Relaxed surfaces of AsY4Se3 (P4/mmm)

Miller indices refer to the conventional cell with roughly a = 4.1 Å, c = 11.6 Å. A slab's termination, or an adsorbate's site, needn't be the most stable one. Unless it was free, the lattice is the bulk crystal's, which may come from another functional.

A (001) slab (1 As, 3 Se and 4 Y atoms), relaxed in r2SCAN with the first 4 atoms held:
8
Lattice="4.0829 0 0 0 4.0829 0 0 0 23.9863" pbc="T T F"
Se 2.041 2.041 10.522
Y 0 0 10.597
As 0 0 13.429
Y 2.041 2.041 13.429
Se 0 0 7.47
Y 2.041 2.041 7.829
Y 0 0 16.119
Se 2.041 2.041 16.515

A (110) slab (4 As, 12 Se and 16 Y atoms), relaxed in r2SCAN:
32
Lattice="5.7741 0 0 0 11.5583 0 0 0 23.9611" pbc="T T F"
Se 0 5.779 7.419
As 0 0 7.507
Se 2.887 2.916 7.47
Se 2.887 8.642 7.47
Y 2.887 0 7.815
Y 0 2.835 7.842
Y 0 8.724 7.842
Y 2.887 5.779 7.882
Y 2.887 2.86 10.444
Y 0 5.779 10.362
Y 2.887 8.699 10.444
Y 0 0 10.507
As 2.887 0 10.578
Se 0 2.902 10.619
Se 0 8.656 10.619
Se 2.887 5.779 10.666
Se 2.887 2.902 13.342
Se 0 5.779 13.296
Se 2.887 8.656 13.342
As 0 0 13.383
Y 2.887 0 13.454
Y 0 2.86 13.517
Y 0 8.699 13.517
Y 2.887 5.779 13.599
Y 0 0 16.147
Y 2.887 2.835 16.119
Y 0 5.779 16.079
Y 2.887 8.724 16.119
As 2.887 0 16.454
Se 0 2.916 16.491
Se 2.887 5.779 16.542
Se 0 8.642 16.491
